Relaxed structures: Pnma Li3PO4(110) on Pna21 MgSiN2(120)

1 cell of Li3PO4(110) on 1 of MgSiN2(120), with [001] along [001]; the film is strained by +2.5% and +2.0% in the plane and −1.6% along its normal. The learned potential PET-MAD placed the film on the substrate, for up to three pairs of terminations. DFT then relaxed up to 6 Å on each side of the interface, with the rest of the substrate held and the rest of the film rigid, and the same atoms of each slab alone.

The strained slab of Pnma Li3PO4(110) alone (42 Li, 56 O and 14 P atoms), relaxed in r2SCAN+rVV10:
112
Lattice="4.9739 0 0 0 12.3389 0 0 0 33.6" pbc="T T F"
Li 4.713 11.072 6.987
O 2.906 11.047 7.125
O 0.785 10.913 8.509
P 2.357 10.949 8.544
Li 2.243 1.568 8.819
O 0.387 4.284 8.782
Li 2.293 4.549 8.809
O 0.372 1.758 8.893
O 2.881 9.709 9.282
O 2.79 12.218 9.344
Li 4.822 0.042 9.481
O 3.248 3.057 9.461
P 4.81 3.053 9.517
Li 4.76 9.641 9.512
Li 0.411 5.975 9.562
O 2.308 6.195 9.716
O 0.278 3.104 11.01
O 4.406 6.269 11.133
Li 2.808 9.287 11.15
Li 2.338 3.163 11.221
P 2.849 6.25 11.152
Li 2.835 12.255 11.277
O 4.857 9.494 11.396
O 4.845 12.028 11.383
O 2.364 4.99 11.914
O 2.347 7.528 11.867
Li 0.314 4.761 12.041
Li 0.353 7.713 12.047
Li 4.808 1.541 12.075
P 0.393 10.772 12.111
O 1.94 10.761 12.109
O 2.802 1.618 12.298
O 4.844 10.766 13.563
O 0.748 1.623 13.77
P 2.295 1.624 13.762
Li 2.308 4.694 13.809
Li 2.349 7.668 13.84
Li 2.853 10.866 13.787
O 0.312 4.864 13.991
O 0.329 7.421 13.968
O 2.82 0.359 14.476
O 2.797 2.915 14.457
Li 4.835 0.113 14.606
Li 4.795 3.085 14.634
O 3.234 6.154 14.675
P 4.781 6.156 14.684
Li 0.365 9.253 14.662
O 2.359 9.353 14.882
O 0.315 6.162 16.143
P 2.868 9.357 16.341
O 4.415 9.358 16.349
Li 2.854 0.089 16.387
Li 2.815 3.06 16.418
Li 2.309 6.262 16.364
O 4.83 2.816 16.547
O 4.852 0.259 16.566
O 2.363 10.647 17.037
O 2.347 8.089 17.054
Li 4.797 4.647 17.238
Li 0.327 7.847 17.186
Li 0.366 10.82 17.213
P 0.38 1.55 17.261
O 1.927 1.551 17.254
O 2.803 4.747 17.459
O 4.844 1.555 18.72
Li 2.853 1.655 18.943
O 0.748 4.751 18.927
P 2.295 4.752 18.918
Li 2.308 7.822 18.965
Li 2.349 10.796 18.997
O 0.312 7.992 19.147
O 0.329 10.55 19.125
O 2.82 3.486 19.633
O 2.797 6.043 19.613
Li 0.365 0.042 19.818
Li 4.835 3.241 19.762
Li 4.795 6.213 19.791
O 3.234 9.282 19.832
P 4.781 9.284 19.84
O 2.359 0.142 20.038
O 0.315 9.291 21.304
P 2.881 0.138 21.488
O 4.426 0.148 21.494
Li 2.841 3.195 21.543
Li 2.8 6.15 21.55
Li 2.318 9.369 21.52
O 4.83 3.372 21.734
O 4.841 5.91 21.69
O 2.369 1.418 22.199
O 2.359 11.22 22.215
Li 0.352 10.989 22.319
Li 0.324 1.616 22.447
P 0.358 4.65 22.448
Li 4.822 7.743 22.365
O 1.914 4.636 22.461
O 2.764 7.806 22.58
O 4.796 4.698 23.887
Li 2.902 4.951 24.014
Li 2.274 1.266 24.078
O 0.76 7.851 24.127
P 2.321 7.86 24.071
Li 2.336 10.867 24.101
O 0.309 11.033 24.248
O 0.394 1.201 24.314
O 2.855 9.156 24.691
Li 4.781 6.356 24.772
O 2.874 6.631 24.809
Li 4.73 9.344 24.751
P 4.841 12.3 25.047
O 3.271 12.333 25.075
O 0.408 12.195 26.47
Li 2.213 12.159 26.574
